Relaxed crystal structures

MnP (Pnma), relaxed in r2SCAN:
{"group": "Pnma", "cell": {"a": 5.318, "b": 3.32, "c": 5.944}, "sites": [["Mn", "4c", 0.0036, 0.25, 0.2056], ["P", "4c", 0.1979, 0.25, 0.5786]]}
